Relaxed structures: In0.6875Al0.3125As0.6875P0.3125/In0.625Ga0.375P on InP(110)

Each layer is strained to the substrate's lattice, and an alloy is one quasirandom cell.

A superlattice of the two layers (Al10As22Ga12In42P42), relaxed in r2SCAN:
128
Lattice="8.3226 0 0 0 11.77 0 0 0 32.5409" pbc="T T T"
In 8.282 5.982 0.955
As 2.106 10.079 1.037
In 4.203 11.67 0.999
As 2.093 4.474 1.068
P 6.223 4.488 1.066
In 4.195 6.034 1.073
P 6.214 10.076 1.06
In 8.279 11.616 1.088
P 4.189 1.442 3.032
In 2.114 2.905 3.148
In 6.196 2.997 3.123
As 8.308 7.529 3.065
Al 2.132 8.776 3.12
Al 6.199 8.828 3.111
As 8.283 1.396 3.221
P 4.185 7.476 3.229
As 1.994 10.308 5.041
In 8.258 5.928 5.125
Al 4.233 5.983 5.126
In 4.195 11.738 5.094
P 6.121 4.53 5.154
As 2.196 4.567 5.175
As 6.329 10.207 5.182
Al 8.29 11.706 5.173
As 8.29 1.377 7.17
In 2.077 2.95 7.234
In 6.227 3.031 7.228
As 4.285 7.375 7.166
In 2.097 8.821 7.205
As 4.18 1.429 7.25
As 8.206 7.437 7.252
Al 6.231 8.867 7.283
P 6.213 10.1 9.35
As 2.084 4.446 9.365
P 6.232 4.43 9.359
In 8.269 5.928 9.372
In 4.211 5.98 9.414
As 2.107 10.182 9.441
In 4.224 11.702 9.386
In 8.258 11.656 9.359
P 4.194 1.452 11.414
In 6.199 2.99 11.444
As 8.31 7.546 11.415
Al 6.198 8.837 11.398
As 8.279 1.394 11.513
In 2.113 2.898 11.461
P 4.188 7.481 11.541
Al 2.135 8.787 11.451
P 6.121 4.565 13.445
As 1.997 10.283 13.396
As 2.198 4.594 13.465
Al 4.228 6.01 13.462
In 8.264 5.954 13.481
As 6.322 10.187 13.486
In 4.187 11.725 13.453
Al 8.294 11.696 13.467
As 8.31 1.452 15.407
In 6.212 3.052 15.505
As 4.167 1.452 15.581
In 2.101 3.019 15.552
As 4.271 7.296 15.592
As 8.221 7.425 15.638
In 2.112 8.819 15.578
Al 6.223 8.833 15.586
P 6.238 10.199 17.533
P 2.186 4.489 17.626
P 6.142 4.457 17.628
Ga 4.181 5.841 17.637
In 8.301 11.734 17.578
In 8.313 5.841 17.711
P 2.079 10.28 17.656
In 4.18 11.71 17.707
P 8.32 1.494 19.623
P 4.162 7.19 19.62
In 6.205 8.739 19.642
In 2.119 2.962 19.68
In 6.208 2.957 19.694
In 2.12 8.743 19.684
P 4.168 1.384 19.812
P 0.002 7.317 19.771
P 2.078 4.63 21.64
P 6.246 4.635 21.644
In 0.002 11.686 21.642
Ga 4.162 5.927 21.654
Ga 0.001 5.956 21.689
P 2.194 10.275 21.735
P 6.133 10.271 21.706
Ga 4.164 11.688 21.699
P 4.165 1.411 23.539
P 0.002 7.478 23.535
P 0 1.528 23.609
In 2.119 2.968 23.575
In 6.207 2.971 23.58
P 4.163 7.368 23.608
Ga 2.117 8.772 23.595
Ga 6.209 8.773 23.583
P 2.08 10.166 25.527
P 6.244 10.162 25.525
P 2.198 4.515 25.59
P 6.127 4.513 25.599
In 0 5.899 25.568
Ga 4.163 5.907 25.56
In 0 11.688 25.578
In 4.163 11.672 25.595
P 0.002 1.494 27.6
In 2.12 2.973 27.633
In 6.204 2.967 27.643
P 4.161 7.191 27.58
In 2.116 8.735 27.637
In 6.208 8.732 27.645
P 4.161 1.367 27.709
P 0.002 7.297 27.694
P 2.077 4.607 29.617
P 6.245 4.608 29.623
Ga 4.165 5.909 29.595
Ga 8.318 5.932 29.613
Ga 4.167 11.698 29.622
In 8.318 11.708 29.626
P 2.182 10.302 29.665
P 6.14 10.299 29.681
P 8.311 7.492 31.425
P 4.177 1.398 31.478
In 2.099 2.907 31.532
P 4.171 7.444 31.456
Ga 2.107 8.767 31.491
Ga 6.214 8.803 31.544
P 8.306 1.466 31.649
In 6.222 2.957 31.573
